Relaxed surfaces of SbFrO3 (R-3)

Miller indices refer to the conventional cell with roughly a = 5.4 Å, c = 24.7 Å. A slab's termination, or an adsorbate's site, needn't be the most stable one. Unless it was free, the lattice is the bulk crystal's, which may come from another functional.

A (0001) slab (4 Fr, 12 O and 4 Sb atoms), relaxed in r2SCAN+rVV10 with the first 8 atoms held:
20
Lattice="5.3697 0 0 -2.6848 4.6503 0 0 0 30.7696" pbc="T T F"
O 1.072 1.86 12.394
O -1.61 2.792 12.394
O 0.539 4.648 12.394
Fr 0 0 14.179
Fr 0 3.1 16.59
O 1.61 0.308 18.376
O 4.298 1.241 18.376
O 2.146 3.102 18.376
Fr 0 0 8.274
O 2.125 0.001 10.116
O 4.307 1.84 10.116
O 1.623 2.81 10.116
Sb 2.685 1.55 11.254
Sb 0 3.1 11.251
Sb 0 0 19.519
Sb 2.685 1.55 19.515
O 3.746 0.29 20.654
O 1.063 1.261 20.654
O 3.245 3.099 20.654
Fr 0 3.1 22.496

A (0001) slab (6 Fr, 18 O and 6 Sb atoms), relaxed in r2SCAN+rVV10 with the first 10 atoms held:
30
Lattice="5.3697 0 0 -2.6848 4.6503 0 0 0 39.0099" pbc="T T F"
Fr 0 3.1 16.59
O 1.61 0.308 18.376
O 4.298 1.241 18.376
O 2.146 3.102 18.376
Sb 0 0 19.508
Sb 2.685 1.55 19.502
O 3.756 0.31 20.634
O 1.075 1.242 20.634
O 3.223 3.098 20.634
Fr 0 3.1 22.42
Fr 0 0 7.962
O 2.126 0 9.803
O -1.063 1.841 9.803
O 1.622 2.809 9.803
Sb 2.685 1.55 10.94
Sb 0 3.1 10.939
O 3.233 0 12.078
O 1.068 1.851 12.078
O -1.616 2.8 12.078
Fr 0 0 13.898
Fr 2.685 1.55 25.112
O -0.548 1.551 26.932
O 1.616 3.401 26.932
O -1.068 4.349 26.932
Sb 0 0 28.07
Sb 0 3.1 28.071
O 0.559 1.55 29.207
O -1.622 3.391 29.207
O 1.063 4.359 29.207
Fr 2.685 1.55 31.048
